Relaxed structures from a DFT study of interstitial H at the (103)[010] symmetric tilt grain boundary in C11b MoSi2

They can include metastable forms and reference structures, such as a clean host or a free molecule. Learned potentials proposed many of the starting structures, and made any amorphous part.

A slab (HMo60Si120), relaxed in r2SCAN with the first 15 atoms held:
181
Lattice="8.0044 6.1925 0 -8.0044 6.1925 0 0 0 35.27" pbc="T T F"
Si -2.403 2.334 18.648
Si 0.799 2.334 18.648
Mo -4.004 4.343 18.646
Mo -0.802 4.343 18.646
Mo 2.4 4.343 18.646
Mo 5.601 4.343 18.646
Si -5.604 6.364 18.648
Si -2.403 6.364 18.648
Si 0.799 6.364 18.648
Si 4 6.364 18.648
Si 7.202 6.364 18.648
Si -4.004 8.526 18.648
Si -0.802 8.526 18.648
Si 2.4 8.526 18.648
Mo 0.799 10.535 18.646
Si -2.4 3.866 6.496
Si 0.802 3.866 6.496
Si 4.003 3.866 6.496
Si -0.799 10.059 6.496
Si 2.403 10.059 6.496
Mo -0.796 1.834 6.613
Si -7.204 6.067 6.578
Si -4.002 6.067 6.578
Si -0.8 6.068 6.578
Si 2.402 6.067 6.578
Si 5.604 6.068 6.578
Mo -5.599 8.026 6.613
Mo -2.397 8.026 6.613
Mo 0.805 8.026 6.613
Mo 4.007 8.026 6.613
Si -2.4 2.27 8.514
Si 0.802 2.27 8.514
Mo -4.003 4.355 8.529
Mo -0.801 4.355 8.529
Mo 2.401 4.355 8.529
Mo 5.603 4.355 8.529
Si -5.602 6.412 8.54
Si -2.4 6.412 8.54
Si 0.802 6.412 8.54
Si 4.003 6.412 8.54
Si 7.205 6.412 8.54
Si -4 8.463 8.514
Si -0.799 8.463 8.514
Si 2.403 8.463 8.514
Mo 0.8 10.547 8.529
Si -5.602 4.767 10.541
Si -2.401 4.767 10.541
Si 0.801 4.767 10.541
Si 4.003 4.767 10.541
Si -0.8 10.96 10.541
Mo 0.801 0.631 10.582
Si -0.8 2.688 10.563
Si 2.402 2.688 10.563
Mo -4.002 6.823 10.582
Mo -0.8 6.823 10.582
Mo 2.402 6.823 10.582
Mo 5.604 6.823 10.582
Si -2.401 8.881 10.563
Si 0.801 8.881 10.563
Si 4.003 8.881 10.563
Si -0.8 1.047 12.569
Mo -2.401 3.104 12.588
Mo 0.801 3.104 12.588
Mo 4.003 3.104 12.588
Si -4.002 5.16 12.593
Si -0.8 5.16 12.593
Si 2.402 5.16 12.593
Si 5.603 5.16 12.593
Si -5.602 7.239 12.569
Si -2.401 7.24 12.569
Si 0.801 7.24 12.569
Si 4.003 7.239 12.569
Mo -0.8 9.296 12.588
Mo 2.402 9.296 12.588
Si 0.801 11.352 12.593
Si 0.8 1.442 14.616
Si -4.002 3.527 14.589
Si -0.8 3.527 14.589
Si 2.402 3.527 14.589
Mo -5.603 5.583 14.613
Mo -2.401 5.583 14.613
Mo 0.801 5.583 14.613
Mo 4.002 5.583 14.613
Mo 7.204 5.583 14.613
Si -4.002 7.634 14.616
Si -0.8 7.634 14.616
Si 2.401 7.634 14.616
Si 5.603 7.634 14.616
Si -2.401 9.719 14.589
Si 0.801 9.719 14.589
Mo -0.799 1.863 16.63
Mo 2.402 1.863 16.63
Si -2.402 3.918 16.625
Si 0.8 3.918 16.625
Si 4.002 3.918 16.625
Si -7.204 5.997 16.627
Si -4.002 5.997 16.627
Si -0.8 5.997 16.627
Si 2.401 5.997 16.627
Si 5.603 5.997 16.627
Mo -2.4 8.055 16.63
Mo 0.802 8.055 16.629
Mo 4.003 8.055 16.629
Si -0.8 10.111 16.626
Si 2.401 10.111 16.625
Mo -0.805 1.863 20.663
Mo 2.397 1.863 20.663
Si -2.405 3.92 20.668
Si 0.797 3.92 20.668
Si 3.999 3.92 20.668
Si -7.207 5.998 20.668
Si -4.005 5.997 20.668
Si -0.804 5.998 20.668
Si 2.398 5.998 20.668
Si 5.6 5.998 20.668
Mo -2.406 8.055 20.663
Mo 0.795 8.055 20.663
Mo 3.998 8.056 20.663
Si -0.804 10.113 20.668
Si 2.398 10.112 20.668
Si 0.798 1.443 22.681
Si -4.005 3.524 22.706
Si -0.804 3.525 22.705
Si 2.398 3.526 22.703
Mo -5.607 5.584 22.685
Mo -2.404 5.583 22.685
Mo 0.797 5.585 22.684
Mo 3.999 5.586 22.684
Mo 7.201 5.585 22.685
Si -4.006 7.633 22.681
Si -0.805 7.635 22.681
Si 2.398 7.635 22.682
Si 5.6 7.635 22.682
Si -2.404 9.718 22.703
Si 0.797 9.718 22.705
Si -0.8 1.058 24.729
Mo -2.404 3.109 24.694
Mo 0.8 3.11 24.694
Mo 3.999 3.111 24.688
Si -4.006 5.167 24.706
Si -0.804 5.167 24.707
Si 2.399 5.17 24.703
Si 5.599 5.17 24.704
Si -5.607 7.244 24.731
Si -2.404 7.244 24.731
Si 3.999 7.25 24.729
Si 0.793 7.25 24.729
Mo -0.807 9.303 24.694
Mo 2.397 9.302 24.693
Si 0.797 11.36 24.707
Mo 0.793 0.642 26.747
Si -0.802 2.7 26.734
Si 2.4 2.696 26.724
Si 4.001 4.746 26.75
Mo -4.006 6.829 26.736
Mo -0.801 6.834 26.747
Mo 2.397 6.831 26.743
Mo 5.599 6.832 26.745
Si -2.406 8.888 26.724
Si 0.797 8.892 26.734
Si 3.999 8.903 26.736
Si -5.611 4.748 26.762
Si -2.398 4.749 26.762
Si 0.797 4.757 26.754
Si -0.802 10.948 26.755
Si -2.38 2.367 28.711
Si 0.809 2.367 28.688
Mo -4.003 4.326 28.657
Mo -0.788 4.313 28.66
Mo 2.425 4.313 28.663
Si 3.994 6.525 28.724
Si -4.007 8.517 28.668
Si -0.817 8.559 28.688
Si 2.373 8.558 28.713
Mo -2.425 10.502 28.664
Mo 0.788 10.505 28.659
Si -5.608 6.343 28.784
Si -2.4 6.342 28.785
Si 0.806 6.336 28.784
Si 7.196 6.334 28.783
H 4.005 5.035 29.607

A slab (HMo60Si120), relaxed in r2SCAN with the first 15 atoms held:
181
Lattice="8.0044 6.1925 0 -8.0044 6.1925 0 0 0 35.27" pbc="T T F"
Si -2.403 2.334 18.648
Si 0.799 2.334 18.648
Mo -4.004 4.343 18.646
Mo -0.802 4.343 18.646
Mo 2.4 4.343 18.646
Mo 5.601 4.343 18.646
Si -5.604 6.364 18.648
Si -2.403 6.364 18.648
Si 0.799 6.364 18.648
Si 4 6.364 18.648
Si 7.202 6.364 18.648
Si -4.004 8.526 18.648
Si -0.802 8.526 18.648
Si 2.4 8.526 18.648
Mo 0.799 10.535 18.646
Si -2.404 3.864 6.479
Si 0.806 3.864 6.479
Si 4.006 3.862 6.476
Si -0.798 10.056 6.479
Si 2.4 10.054 6.476
Mo -0.796 1.84 6.612
Si -7.209 6.07 6.566
Si -4.009 6.064 6.555
Si -0.801 6.064 6.555
Si 2.408 6.064 6.554
Si 5.608 6.071 6.567
Mo -5.598 8.027 6.608
Mo -2.398 8.026 6.605
Mo 0.805 8.025 6.605
Mo 4.006 8.027 6.608
Si -2.403 2.266 8.503
Si 0.806 2.266 8.503
Mo -4.002 4.356 8.525
Mo -0.801 4.356 8.523
Mo 2.401 4.356 8.525
Mo 5.602 4.356 8.522
Si -5.603 6.41 8.526
Si -2.413 6.421 8.514
Si 0.814 6.42 8.514
Si 4.004 6.41 8.526
Si 7.205 6.41 8.531
Si -3.999 8.466 8.501
Si -0.799 8.466 8.5
Si 2.402 8.466 8.501
Mo 0.801 10.548 8.523
H -0.8 5.009 10.233
Si -5.612 4.766 10.535
Si 4.013 4.766 10.535
Si -0.8 10.958 10.533
Mo 0.803 0.629 10.579
Si -0.8 2.655 10.555
Si 2.415 2.664 10.552
Si -2.545 4.742 10.564
Si 0.945 4.742 10.564
Mo -4 6.823 10.579
Mo -0.8 6.829 10.579
Mo 2.399 6.823 10.579
Mo 5.601 6.822 10.579
Si -2.402 8.884 10.556
Si 0.802 8.884 10.556
Si 3.99 8.856 10.552
Si -0.8 1.049 12.568
Mo -2.404 3.112 12.578
Mo 0.804 3.112 12.578
Mo 4.003 3.105 12.584
Si -4.018 5.173 12.617
Si -0.8 5.173 12.622
Si 2.418 5.173 12.617
Si 5.606 5.161 12.592
Si -5.607 7.245 12.57
Si -2.402 7.245 12.57
Si 0.803 7.245 12.571
Si 4.007 7.244 12.57
Mo -0.8 9.296 12.582
Mo 2.402 9.298 12.584
Si 0.798 11.353 12.592
Si 0.8 1.445 14.616
Si -4.002 3.527 14.591
Si -0.8 3.528 14.59
Si 2.402 3.527 14.591
Mo -5.605 5.586 14.612
Mo -2.402 5.587 14.613
Mo 0.802 5.587 14.613
Mo 4.005 5.586 14.612
Mo 7.204 5.586 14.609
Si -4.002 7.639 14.618
Si -0.8 7.639 14.618
Si 2.402 7.639 14.618
Si 5.604 7.637 14.616
Si -2.4 9.722 14.589
Si 0.8 9.722 14.589
Mo -0.799 1.865 16.625
Mo 2.402 1.865 16.626
Si -2.401 3.921 16.629
Si 0.801 3.921 16.629
Si 4.003 3.92 16.628
Si -7.205 6 16.63
Si -4.004 6 16.631
Si -0.8 6 16.631
Si 2.403 6 16.631
Si 5.605 6 16.63
Mo -2.4 8.057 16.626
Mo 0.802 8.057 16.626
Mo 4.005 8.057 16.626
Si -0.8 10.113 16.628
Si 2.401 10.113 16.628
Mo -0.806 1.863 20.66
Mo 2.397 1.863 20.661
Si -2.405 3.919 20.67
Si 0.797 3.919 20.67
Si 3.999 3.92 20.67
Si -7.207 5.998 20.67
Si -4.005 5.998 20.67
Si -0.804 5.998 20.67
Si 2.398 5.998 20.67
Si 5.6 5.998 20.67
Mo -2.406 8.055 20.661
Mo 0.795 8.055 20.661
Mo 3.997 8.055 20.661
Si -0.804 10.112 20.67
Si 2.398 10.112 20.67
Si 0.797 1.443 22.683
Si -4.006 3.526 22.705
Si -0.804 3.526 22.705
Si 2.398 3.526 22.705
Mo -5.607 5.585 22.683
Mo -2.405 5.585 22.683
Mo 0.797 5.585 22.683
Mo 3.998 5.585 22.683
Mo 7.2 5.585 22.683
Si -4.006 7.635 22.683
Si -0.804 7.636 22.683
Si 2.397 7.636 22.683
Si 5.599 7.636 22.683
Si -2.405 9.718 22.705
Si 0.797 9.718 22.705
Si -0.804 1.056 24.732
Mo -2.405 3.111 24.691
Mo 0.797 3.111 24.691
Mo 3.998 3.111 24.691
Si -4.006 5.17 24.707
Si -0.804 5.17 24.707
Si 2.398 5.17 24.707
Si 5.599 5.17 24.707
Si -5.607 7.249 24.732
Si -2.405 7.249 24.732
Si 0.797 7.249 24.732
Si 3.999 7.249 24.732
Mo -0.804 9.304 24.691
Mo 2.398 9.304 24.691
Si 0.797 11.362 24.707
Mo 0.796 0.644 26.742
Si -0.803 2.701 26.733
Si 2.398 2.701 26.733
Mo -4.007 6.836 26.742
Mo -0.805 6.836 26.742
Mo 2.397 6.836 26.742
Mo 5.598 6.836 26.742
Si -2.404 8.894 26.733
Si 0.797 8.894 26.733
Si 3.999 8.894 26.733
Si -5.606 4.752 26.759
Si -2.404 4.752 26.759
Si 0.798 4.752 26.758
Si 4 4.752 26.759
Si -0.803 10.944 26.759
Si -2.405 2.357 28.694
Si 0.797 2.356 28.695
Mo -4.002 4.317 28.659
Mo -0.8 4.316 28.659
Mo 2.401 4.316 28.659
Si -4.006 8.549 28.694
Si -0.805 8.549 28.695
Si 2.398 8.549 28.695
Mo -2.401 10.509 28.659
Mo 0.801 10.508 28.659
Si -5.607 6.348 28.776
Si -2.403 6.348 28.776
Si 0.798 6.348 28.776
Si 3.999 6.348 28.776
Si 7.202 6.348 28.776

A slab (HMo60Si120), relaxed in r2SCAN with the first 15 atoms held:
181
Lattice="8.0044 6.1925 0 -8.0044 6.1925 0 0 0 35.27" pbc="T T F"
Si -2.403 2.334 18.648
Si 0.799 2.334 18.648
Mo -4.004 4.343 18.646
Mo -0.802 4.343 18.646
Mo 2.4 4.343 18.646
Mo 5.601 4.343 18.646
Si -5.604 6.364 18.648
Si -2.403 6.364 18.648
Si 0.799 6.364 18.648
Si 4 6.364 18.648
Si 7.202 6.364 18.648
Si -4.004 8.526 18.648
Si -0.802 8.526 18.648
Si 2.4 8.526 18.648
Mo 0.799 10.535 18.646
Si -2.4 3.87 6.496
Si 0.803 3.87 6.496
Si 4.003 3.87 6.496
Si -0.798 10.062 6.496
Si 2.403 10.062 6.496
Mo -0.796 1.838 6.613
Si -7.204 6.071 6.578
Si -4.001 6.071 6.578
Si -0.8 6.072 6.579
Si 2.403 6.071 6.577
Si 5.604 6.072 6.579
Mo -5.599 8.03 6.613
Mo -2.397 8.03 6.613
Mo 0.806 8.03 6.613
Mo 4.007 8.03 6.613
Si -2.399 2.274 8.514
Si 0.802 2.274 8.514
Mo -4.003 4.358 8.529
Mo -0.801 4.358 8.529
Mo 2.401 4.358 8.53
Mo 5.603 4.359 8.529
Si -5.602 6.415 8.54
Si -2.4 6.416 8.54
Si 0.802 6.415 8.54
Si 4.003 6.416 8.541
Si 7.206 6.416 8.541
Si -4 8.466 8.514
Si -0.798 8.466 8.514
Si 2.403 8.466 8.514
Mo 0.8 10.551 8.529
Si -5.602 4.77 10.541
Si -2.401 4.77 10.54
Si 0.801 4.77 10.54
Si 4.003 4.77 10.54
Si -0.8 10.963 10.54
Mo 0.801 0.634 10.582
Si -0.8 2.691 10.563
Si 2.402 2.691 10.563
Mo -4.002 6.826 10.582
Mo -0.8 6.826 10.582
Mo 2.402 6.826 10.582
Mo 5.604 6.826 10.582
Si -2.401 8.884 10.563
Si 0.801 8.884 10.563
Si 4.003 8.883 10.563
Si -0.8 1.049 12.569
Mo -2.401 3.106 12.588
Mo 0.801 3.106 12.588
Mo 4.003 3.106 12.588
Si -4.002 5.162 12.593
Si -0.8 5.162 12.593
Si 2.402 5.162 12.593
Si 5.604 5.162 12.593
Si -5.602 7.242 12.569
Si -2.4 7.242 12.569
Si 0.801 7.242 12.569
Si 4.003 7.242 12.569
Mo -0.8 9.299 12.588
Mo 2.402 9.299 12.588
Si 0.801 11.355 12.593
Si 0.801 1.443 14.615
Si -4.002 3.529 14.589
Si -0.8 3.529 14.589
Si 2.402 3.529 14.589
Mo -5.603 5.585 14.613
Mo -2.401 5.585 14.613
Mo 0.801 5.585 14.613
Mo 4.003 5.585 14.612
Mo 7.204 5.585 14.613
Si -4.002 7.636 14.615
Si -0.8 7.636 14.615
Si 2.402 7.636 14.615
Si 5.603 7.636 14.615
Si -2.401 9.721 14.589
Si 0.801 9.721 14.589
Mo -0.799 1.864 16.63
Mo 2.403 1.864 16.629
Si -2.401 3.919 16.626
Si 0.801 3.919 16.626
Si 4.002 3.919 16.626
Si -7.204 5.998 16.627
Si -4.002 5.998 16.627
Si -0.8 5.998 16.627
Si 2.402 5.998 16.627
Si 5.603 5.998 16.627
Mo -2.4 8.056 16.629
Mo 0.802 8.056 16.629
Mo 4.004 8.056 16.629
Si -0.8 10.112 16.626
Si 2.401 10.112 16.625
Mo -0.805 1.862 20.663
Mo 2.396 1.862 20.663
Si -2.405 3.919 20.668
Si 0.797 3.92 20.668
Si 3.999 3.92 20.668
Si -7.208 5.997 20.668
Si -4.006 5.997 20.668
Si -0.803 5.997 20.668
Si 2.398 5.998 20.668
Si 5.6 5.998 20.668
Mo -2.407 8.055 20.663
Mo 0.795 8.054 20.663
Mo 3.997 8.055 20.661
Si -0.804 10.113 20.668
Si 2.397 10.112 20.668
Si 0.798 1.443 22.681
Si -4.006 3.523 22.704
Si -0.803 3.524 22.705
Si 2.398 3.526 22.703
Mo -5.609 5.583 22.683
Mo -2.403 5.583 22.683
Mo 0.796 5.584 22.685
Mo 3.999 5.584 22.683
Mo 7.201 5.584 22.685
Si -4.006 7.633 22.681
Si -0.805 7.635 22.681
Si 2.397 7.634 22.682
Si 5.6 7.634 22.682
Si -2.405 9.718 22.703
Si 0.796 9.717 22.705
Si -0.801 1.055 24.732
Mo -2.403 3.108 24.691
Mo 0.803 3.109 24.698
Mo 3.999 3.111 24.689
Si -4.006 5.163 24.701
Si -0.805 5.166 24.706
Si 2.401 5.169 24.705
Si 5.597 5.169 24.706
Si -5.609 7.243 24.727
Si -2.403 7.243 24.727
Si 0.794 7.248 24.731
Si 3.999 7.248 24.729
Mo -0.809 9.301 24.698
Mo 2.396 9.3 24.691
Si 0.797 11.359 24.707
Si -0.803 2.697 26.735
Si 2.407 2.697 26.725
Si 0.79 4.764 26.747
Mo -4.006 6.818 26.715
Mo 2.394 6.829 26.736
Mo 5.602 6.83 26.738
Si -2.413 8.89 26.725
Si 0.798 8.89 26.735
Si 3.999 8.891 26.735
Si -0.795 10.956 26.75
Mo 0.797 0.642 26.754
Si -5.61 4.743 26.757
Si -2.399 4.744 26.757
Si 4 4.753 26.763
Mo -0.805 6.835 26.753
Si -2.384 2.355 28.704
Si 0.806 2.378 28.687
Mo -4.002 4.315 28.651
Mo -0.785 4.312 28.659
Mo 2.453 4.314 28.691
Mo 5.551 4.311 28.69
Si -4.006 8.459 28.663
Si 2.381 8.546 28.707
Si -0.813 8.57 28.686
Mo 0.786 10.503 28.659
Si -5.589 6.337 28.785
Si -2.421 6.337 28.785
Si 0.814 6.328 28.782
Si 7.186 6.325 28.782
Si 3.996 6.461 28.754
H 3.998 4.311 29.787

A slab (HMo60Si120), relaxed in r2SCAN with the first 15 atoms held:
181
Lattice="8.0044 6.1925 0 -8.0044 6.1925 0 0 0 35.27" pbc="T T F"
Si -2.403 2.334 18.648
Si 0.799 2.334 18.648
Mo -4.004 4.343 18.646
Mo -0.802 4.343 18.646
Mo 2.4 4.343 18.646
Mo 5.601 4.343 18.646
Si -5.604 6.364 18.648
Si -2.403 6.364 18.648
Si 0.799 6.364 18.648
Si 4 6.364 18.648
Si 7.202 6.364 18.648
Si -4.004 8.526 18.648
Si -0.802 8.526 18.648
Si 2.4 8.526 18.648
Mo 0.799 10.535 18.646
Si -2.4 3.87 6.497
Si 0.803 3.87 6.497
Si 4.003 3.87 6.496
Si -0.798 10.062 6.497
Si 2.403 10.063 6.496
Mo -0.796 1.838 6.613
Si -7.204 6.071 6.578
Si -4.001 6.071 6.578
Si -0.8 6.072 6.579
Si 2.403 6.071 6.577
Si 5.604 6.072 6.579
Mo -5.599 8.03 6.613
Mo -2.397 8.03 6.613
Mo 0.806 8.03 6.613
Mo 4.007 8.03 6.613
Si -2.399 2.274 8.514
Si 0.802 2.274 8.514
Mo -4.002 4.358 8.529
Mo -0.801 4.359 8.529
Mo 2.401 4.358 8.53
Mo 5.603 4.359 8.529
Si -5.602 6.415 8.54
Si -2.4 6.416 8.54
Si 0.802 6.415 8.54
Si 4.003 6.416 8.541
Si 7.205 6.416 8.541
Si -4 8.466 8.514
Si -0.798 8.466 8.514
Si 2.403 8.466 8.514
Mo 0.8 10.551 8.529
Si -5.602 4.77 10.541
Si -2.401 4.77 10.54
Si 0.801 4.77 10.541
Si 4.003 4.77 10.54
Si -0.8 10.963 10.54
Mo 0.801 0.634 10.582
Si -0.8 2.691 10.563
Si 2.402 2.691 10.563
Mo -4.002 6.826 10.582
Mo -0.8 6.826 10.582
Mo 2.402 6.826 10.582
Mo 5.604 6.826 10.582
Si -2.401 8.884 10.563
Si 0.801 8.884 10.563
Si 4.003 8.884 10.563
Si -0.8 1.049 12.569
Mo -2.401 3.106 12.588
Mo 0.801 3.106 12.588
Mo 4.003 3.106 12.588
Si -4.002 5.162 12.593
Si -0.8 5.162 12.593
Si 2.402 5.162 12.593
Si 5.604 5.162 12.593
Si -5.602 7.242 12.569
Si -2.401 7.242 12.569
Si 0.801 7.242 12.569
Si 4.003 7.242 12.569
Mo -0.8 9.299 12.588
Mo 2.402 9.299 12.587
Si 0.801 11.355 12.593
Si 0.801 1.443 14.615
Si -4.002 3.528 14.589
Si -0.8 3.528 14.589
Si 2.402 3.528 14.589
Mo -5.603 5.585 14.613
Mo -2.401 5.585 14.613
Mo 0.801 5.585 14.613
Mo 4.003 5.585 14.612
Mo 7.204 5.585 14.613
Si -4.002 7.636 14.615
Si -0.8 7.636 14.615
Si 2.402 7.636 14.615
Si 5.603 7.636 14.615
Si -2.401 9.721 14.589
Si 0.801 9.721 14.589
Mo -0.799 1.863 16.63
Mo 2.403 1.864 16.629
Si -2.401 3.919 16.625
Si 0.8 3.919 16.625
Si 4.002 3.919 16.625
Si -7.204 5.998 16.627
Si -4.002 5.997 16.627
Si -0.8 5.997 16.627
Si 2.402 5.998 16.627
Si 5.603 5.998 16.627
Mo -2.4 8.056 16.63
Mo 0.802 8.056 16.629
Mo 4.003 8.056 16.629
Si -0.8 10.112 16.625
Si 2.401 10.111 16.625
Mo -0.805 1.862 20.664
Mo 2.396 1.863 20.664
Si -2.405 3.919 20.668
Si 0.797 3.92 20.668
Si 3.999 3.92 20.668
Si -7.206 5.998 20.667
Si -4.007 5.998 20.667
Si -0.805 5.998 20.666
Si 2.398 5.998 20.666
Si 5.601 5.998 20.666
Mo -2.407 8.054 20.664
Mo 0.795 8.054 20.662
Mo 3.998 8.054 20.662
Si -0.804 10.112 20.668
Si 2.398 10.112 20.668
Si 0.797 1.441 22.684
Si -4.006 3.523 22.705
Si -0.803 3.521 22.705
Si 2.398 3.52 22.709
Mo -5.607 5.584 22.685
Mo -2.407 5.583 22.683
Mo 0.796 5.583 22.684
Mo 4 5.583 22.683
Mo 7.202 5.583 22.683
Si -4.006 7.633 22.683
Si -0.804 7.634 22.681
Si 2.398 7.635 22.68
Si 5.599 7.634 22.681
Si -2.405 9.713 22.705
Si 0.797 9.715 22.705
Si -0.8 1.053 24.73
Mo -2.405 3.104 24.693
Mo 0.793 3.112 24.702
Mo 4.002 3.111 24.702
Si -4.007 5.164 24.707
Si -0.818 5.173 24.689
Si 2.398 5.176 24.68
Si 5.613 5.173 24.689
Si -5.606 7.243 24.733
Si -2.409 7.245 24.73
Si 0.797 7.245 24.732
Si 3.999 7.245 24.732
Mo -0.804 9.297 24.693
Mo 2.398 9.298 24.691
Si 0.799 11.356 24.707
Mo 0.795 0.633 26.743
Si 2.397 2.661 26.743
Mo -4.005 6.826 26.744
Mo -0.802 6.821 26.739
Mo 5.596 6.822 26.739
Si 0.792 8.89 26.734
Si 4.004 8.89 26.734
Si -0.824 2.66 26.754
Si -5.605 4.743 26.762
Si -2.409 4.737 26.763
Si 0.658 4.713 26.751
Si 4.142 4.711 26.751
Mo 2.397 6.853 26.751
Si -2.384 8.851 26.753
Si -0.797 10.929 26.762
H 2.403 5.013 27.013
Mo 2.401 4.315 28.64
Si -2.443 2.325 28.725
Si 0.8 2.342 28.711
Mo -4.004 4.313 28.66
Mo -0.817 4.289 28.674
Si -4.01 8.536 28.708
Si -0.767 8.517 28.725
Si 2.397 8.56 28.684
Mo -2.384 10.482 28.673
Mo 0.802 10.505 28.66
Si -5.606 6.34 28.785
Si -2.398 6.329 28.787
Si 0.751 6.346 28.818
Si 4.047 6.345 28.818
Si 7.198 6.33 28.786

A slab (HMo60Si120), relaxed in r2SCAN with the first 15 atoms held:
181
Lattice="8.0044 6.1925 0 -8.0044 6.1925 0 0 0 35.27" pbc="T T F"
Si -2.403 2.334 18.648
Si 0.799 2.334 18.648
Mo -4.004 4.343 18.646
Mo -0.802 4.343 18.646
Mo 2.4 4.343 18.646
Mo 5.601 4.343 18.646
Si -5.604 6.364 18.648
Si -2.403 6.364 18.648
Si 0.799 6.364 18.648
Si 4 6.364 18.648
Si 7.202 6.364 18.648
Si -4.004 8.526 18.648
Si -0.802 8.526 18.648
Si 2.4 8.526 18.648
Mo 0.799 10.535 18.646
Si -2.399 3.867 6.497
Si 0.803 3.867 6.497
Si 4.005 3.867 6.497
Si -0.798 10.06 6.497
Si 2.404 10.06 6.497
Mo -0.795 1.835 6.613
Si -7.203 6.068 6.578
Si -4.001 6.068 6.578
Si -0.799 6.068 6.578
Si 2.403 6.068 6.578
Si 5.605 6.069 6.578
Mo -5.598 8.027 6.613
Mo -2.396 8.027 6.613
Mo 0.806 8.027 6.613
Mo 4.008 8.027 6.613
Si -2.398 2.271 8.514
Si 0.803 2.271 8.514
Mo -4.002 4.356 8.529
Mo -0.8 4.356 8.529
Mo 2.402 4.356 8.529
Mo 5.604 4.356 8.529
Si -5.601 6.413 8.541
Si -2.399 6.413 8.541
Si 0.803 6.413 8.541
Si 4.004 6.413 8.541
Si 7.206 6.413 8.541
Si -3.999 8.464 8.514
Si -0.798 8.464 8.514
Si 2.404 8.464 8.514
Mo 0.801 10.548 8.529
Si -5.601 4.768 10.541
Si -2.4 4.768 10.541
Si 0.802 4.768 10.541
Si 4.004 4.768 10.541
Si -0.799 10.96 10.541
Mo 0.802 0.631 10.582
Si -0.799 2.689 10.564
Si 2.403 2.689 10.564
Mo -4.001 6.824 10.582
Mo -0.799 6.824 10.582
Mo 2.403 6.824 10.582
Mo 5.605 6.824 10.582
Si -2.4 8.881 10.564
Si 0.802 8.881 10.564
Si 4.004 8.881 10.564
Si -0.799 1.048 12.569
Mo -2.4 3.104 12.588
Mo 0.802 3.104 12.588
Mo 4.004 3.104 12.588
Si -4.001 5.161 12.593
Si -0.799 5.161 12.593
Si 2.403 5.16 12.593
Si 5.604 5.161 12.593
Si -5.601 7.24 12.569
Si -2.4 7.24 12.569
Si 0.802 7.24 12.569
Si 4.004 7.24 12.569
Mo -0.799 9.297 12.588
Mo 2.403 9.297 12.587
Si 0.802 11.353 12.593
Si 0.801 1.442 14.616
Si -4.001 3.527 14.589
Si -0.799 3.527 14.59
Si 2.403 3.527 14.59
Mo -5.602 5.584 14.613
Mo -2.4 5.584 14.613
Mo 0.802 5.584 14.612
Mo 4.003 5.584 14.612
Mo 7.205 5.584 14.613
Si -4.001 7.635 14.616
Si -0.799 7.635 14.616
Si 2.402 7.635 14.616
Si 5.604 7.635 14.616
Si -2.4 9.72 14.59
Si 0.802 9.72 14.589
Mo -0.798 1.863 16.63
Mo 2.404 1.863 16.629
Si -2.401 3.919 16.626
Si 0.801 3.919 16.626
Si 4.003 3.919 16.626
Si -7.203 5.997 16.628
Si -4.001 5.997 16.628
Si -0.799 5.997 16.628
Si 2.402 5.997 16.627
Si 5.604 5.997 16.628
Mo -2.398 8.055 16.63
Mo 0.804 8.055 16.629
Mo 4.005 8.056 16.629
Si -0.799 10.111 16.626
Si 2.402 10.111 16.626
Mo -0.806 1.863 20.661
Mo 2.395 1.862 20.661
Si -2.406 3.92 20.669
Si 0.796 3.92 20.669
Si 3.999 3.92 20.669
Si -7.207 5.998 20.669
Si -4.006 5.998 20.669
Si -0.805 5.998 20.669
Si 2.397 5.998 20.668
Si 5.6 5.998 20.669
Mo -2.408 8.056 20.661
Mo 0.794 8.055 20.661
Mo 3.996 8.055 20.661
Si -0.803 10.113 20.669
Si 2.397 10.112 20.669
Si 0.797 1.443 22.681
Si -4.007 3.524 22.706
Si -0.806 3.527 22.703
Si 2.398 3.526 22.702
Mo -5.607 5.584 22.686
Mo -2.407 5.586 22.681
Mo 0.798 5.585 22.682
Mo 3.997 5.585 22.683
Mo 7.202 5.586 22.681
Si -4.006 7.636 22.682
Si -0.805 7.635 22.683
Si 2.398 7.635 22.684
Si 5.599 7.635 22.683
Si -2.404 9.719 22.704
Si 0.798 9.717 22.706
Si -0.804 1.056 24.729
Mo -2.407 3.111 24.689
Mo 0.798 3.113 24.69
Mo 3.997 3.113 24.69
Si -4.005 5.167 24.709
Si -0.806 5.17 24.703
Si 2.397 5.172 24.703
Si 5.602 5.17 24.703
Si -5.606 7.243 24.733
Si -2.402 7.247 24.731
Si 0.797 7.249 24.733
Si 3.998 7.248 24.733
Mo -0.802 9.305 24.689
Mo 2.398 9.296 24.698
Si 0.796 11.359 24.708
Mo 0.796 0.639 26.744
Si -0.804 2.701 26.729
Si 2.396 2.686 26.709
Mo -4.005 6.831 26.745
Mo -0.814 6.836 26.721
Mo 5.609 6.836 26.725
Si -2.403 8.893 26.731
Si 0.787 8.888 26.742
Si 4.009 8.889 26.742
Si -5.605 4.744 26.768
Si 4.004 4.75 26.759
Si -2.402 4.755 26.756
Si 0.792 4.755 26.756
Mo 2.397 6.827 26.77
Si -0.805 10.945 26.757
Si -2.389 2.34 28.709
Si 0.815 2.362 28.675
Mo -3.987 4.315 28.666
Mo -0.788 4.332 28.654
Mo 2.393 4.343 28.673
Mo 5.593 4.328 28.657
Si -0.819 8.53 28.709
Si -4.028 8.56 28.675
Si 2.397 8.554 28.697
Mo 0.782 10.508 28.666
Si -5.606 6.348 28.772
Si 0.779 6.342 28.81
Si 4.032 6.347 28.783
Si -2.364 6.357 28.784
Si 7.168 6.356 28.785
H 2.254 5.73 29.828
